Relaxed surfaces of Ni6AlSi (P4/mmm)

Miller indices refer to the conventional cell with roughly a = 3.5 Å, c = 7.0 Å. A slab's termination, or an adsorbate's site, needn't be the most stable one. Unless it was free, the lattice is the bulk crystal's, which may come from another functional.

A (112) slab (5 Al, 30 Ni and 5 Si atoms, net moment 4.3 μB), relaxed in RPBE:
40
Lattice="5.0467 0 0 0 8.7277 0 0 0 22.2757" pbc="T T F"
Ni 2.523 1.439 7.037
Ni 1.247 3.582 7.028
Ni 3.799 3.582 7.028
Al 2.523 5.81 6.978
Si 0 1.457 7.097
Ni 0 5.82 7.07
Ni 1.259 8.051 7.092
Ni 3.788 8.051 7.092
Ni 1.268 2.119 9.064
Ni 3.778 2.119 9.064
Al 0 4.347 9.082
Ni 2.523 4.356 9.06
Ni 1.268 6.574 9.105
Ni 3.779 6.574 9.105
Ni 0 8.708 9.112
Si 2.523 8.711 9.083
Ni 1.266 0.669 11.122
Ni 3.78 0.669 11.122
Ni 0 2.891 11.138
Al 2.523 2.891 11.138
Si 0 7.255 11.138
Ni 2.523 7.255 11.138
Ni 1.266 5.113 11.154
Ni 3.78 5.113 11.154
Al 0 1.436 13.193
Ni 2.523 1.427 13.216
Ni 1.268 3.664 13.212
Ni 3.778 3.664 13.212
Ni 0 5.802 13.164
Si 2.523 5.799 13.192
Ni 1.268 7.936 13.171
Ni 3.779 7.936 13.171
Ni 1.247 2.2 15.247
Ni 3.799 2.2 15.247
Si 0 4.325 15.178
Ni 2.523 4.344 15.239
Ni 1.259 6.459 15.183
Ni 3.788 6.459 15.183
Ni 0 8.69 15.206
Al 2.523 8.7 15.297

A (112) slab with H2O added as an adsorbate (10 Al, 2 H, 60 Ni, 1 O and 10 Si atoms, net moment 8.4 μB), relaxed in RPBE with the first 48 atoms held:
83
Lattice="5.0467 8.7277 0 -5.0467 8.7277 0 0 0 22.2757" pbc="T T F"
Al -2.523 5.81 5.728
Al 2.523 5.81 5.728
Si 0 1.457 5.847
Ni -1.247 3.582 5.778
Ni 1.247 3.582 5.778
Ni 0 5.82 5.82
Ni -3.788 8.051 5.842
Ni -1.259 8.051 5.842
Ni 1.259 8.051 5.842
Ni 3.788 8.051 5.842
Ni -2.523 10.166 5.787
Si 0 10.185 5.847
Ni 2.523 10.166 5.787
Ni -1.247 12.31 5.778
Ni 1.247 12.31 5.778
Ni 0 14.548 5.82
Al 0 4.347 7.832
Si -2.523 8.711 7.833
Si 2.523 8.711 7.833
Ni -3.778 10.847 7.814
Ni -1.268 10.847 7.814
Ni 1.268 10.847 7.814
Ni 3.778 10.847 7.814
Ni -2.523 13.083 7.81
Al 0 13.074 7.832
Ni 2.523 13.083 7.81
Ni -3.779 6.574 7.855
Ni -1.268 6.574 7.855
Ni 1.268 6.574 7.855
Ni 3.779 6.574 7.855
Ni 0 8.708 7.862
Ni 0 17.436 7.862
Ni 0 2.891 9.888
Ni -1.266 5.113 9.904
Ni 1.266 5.113 9.904
Ni -2.523 7.255 9.888
Si 0 7.255 9.888
Ni 2.523 7.255 9.888
Ni -3.78 9.397 9.872
Ni -1.266 9.397 9.872
Ni 1.266 9.397 9.872
Ni 3.78 9.397 9.872
Al -2.523 11.619 9.888
Ni 0 11.619 9.888
Al 2.523 11.619 9.888
Ni -1.266 13.841 9.904
Ni 1.266 13.841 9.904
Si 0 15.983 9.888
Al 0.002 1.438 11.942
Si -2.524 5.8 11.943
Ni -0.019 5.804 11.905
Si 2.523 5.791 11.94
Ni -3.776 7.941 11.923
Ni -1.27 7.941 11.923
Ni 1.264 7.933 11.913
Ni 3.783 7.934 11.912
Al -0.003 10.165 11.942
Ni 0.02 14.532 11.904
Ni -1.271 3.654 11.953
Ni 1.285 3.694 12.007
Ni 2.523 10.147 11.962
Ni -2.523 10.163 11.962
Ni -1.285 12.423 12.008
Ni 1.27 12.382 11.954
Si -0.034 4.305 13.911
Ni -1.26 6.45 13.939
Ni 1.258 6.435 13.9
Si 0.031 13.035 13.914
Ni -1.257 15.164 13.898
Ni 1.26 15.178 13.939
Ni -1.253 2.181 13.993
Ni 1.239 2.159 13.99
Al -2.524 8.684 14.048
Ni 0.008 8.668 13.957
Al 2.523 8.678 14.037
Ni -1.24 10.886 13.99
Ni 1.251 10.91 13.993
Ni 2.522 13.061 13.985
Ni -0.009 17.397 13.957
Ni -2.522 13.021 14.144
O 2.509 4.534 16.403
H 1.67 4.996 16.586
H -1.851 13.932 16.572

A (112) slab with NH3 added as an adsorbate (10 Al, 3 H, 1 N, 60 Ni and 10 Si atoms, net moment 8.3 μB), relaxed in RPBE with the first 48 atoms held:
84
Lattice="5.0467 8.7277 0 -5.0467 8.7277 0 0 0 22.2757" pbc="T T F"
Al -2.523 5.81 5.728
Al 2.523 5.81 5.728
Si 0 1.457 5.847
Ni -1.247 3.582 5.778
Ni 1.247 3.582 5.778
Ni 0 5.82 5.82
Ni -3.788 8.051 5.842
Ni -1.259 8.051 5.842
Ni 1.259 8.051 5.842
Ni 3.788 8.051 5.842
Ni -2.523 10.166 5.787
Si 0 10.185 5.847
Ni 2.523 10.166 5.787
Ni -1.247 12.31 5.778
Ni 1.247 12.31 5.778
Ni 0 14.548 5.82
Al 0 4.347 7.832
Si -2.523 8.711 7.833
Si 2.523 8.711 7.833
Ni -3.778 10.847 7.814
Ni -1.268 10.847 7.814
Ni 1.268 10.847 7.814
Ni 3.778 10.847 7.814
Ni -2.523 13.083 7.81
Al 0 13.074 7.832
Ni 2.523 13.083 7.81
Ni -3.779 6.574 7.855
Ni -1.268 6.574 7.855
Ni 1.268 6.574 7.855
Ni 3.779 6.574 7.855
Ni 0 8.708 7.862
Ni 0 17.436 7.862
Ni 0 2.891 9.888
Ni -1.266 5.113 9.904
Ni 1.266 5.113 9.904
Ni -2.523 7.255 9.888
Si 0 7.255 9.888
Ni 2.523 7.255 9.888
Ni -3.78 9.397 9.872
Ni -1.266 9.397 9.872
Ni 1.266 9.397 9.872
Ni 3.78 9.397 9.872
Al -2.523 11.619 9.888
Ni 0 11.619 9.888
Al 2.523 11.619 9.888
Ni -1.266 13.841 9.904
Ni 1.266 13.841 9.904
Si 0 15.983 9.888
Al 0.003 1.44 11.94
Si -2.523 5.802 11.942
Ni -0.025 5.806 11.902
Si 2.524 5.794 11.937
Ni -3.775 7.945 11.924
Ni -1.272 7.945 11.924
Ni 1.263 7.933 11.913
Ni 3.783 7.933 11.913
Al -0.003 10.168 11.94
Ni 0.025 14.534 11.903
Ni -1.27 3.651 11.95
Ni 1.292 3.709 12.024
Ni 2.523 10.146 11.96
Ni -2.523 10.171 11.96
Ni -1.292 12.436 12.024
Ni 1.27 12.379 11.95
Si -0.042 4.298 13.909
Ni -1.262 6.448 13.938
Ni 1.259 6.425 13.891
Si 0.041 13.026 13.908
Ni -1.26 15.153 13.892
Ni 1.261 15.176 13.938
Ni 1.238 2.149 13.987
Ni -1.252 2.177 13.991
Al -2.524 8.683 14.049
Ni 0.009 8.666 13.958
Al 2.523 8.675 14.034
Ni -1.238 10.876 13.988
Ni 1.251 10.905 13.991
Ni 2.523 13.057 13.98
Ni -0.009 17.394 13.958
Ni -2.522 13.01 14.232
N 2.521 4.512 16.285
H 2.447 5.491 16.573
H 1.731 4.006 16.691
H -1.667 12.859 16.688
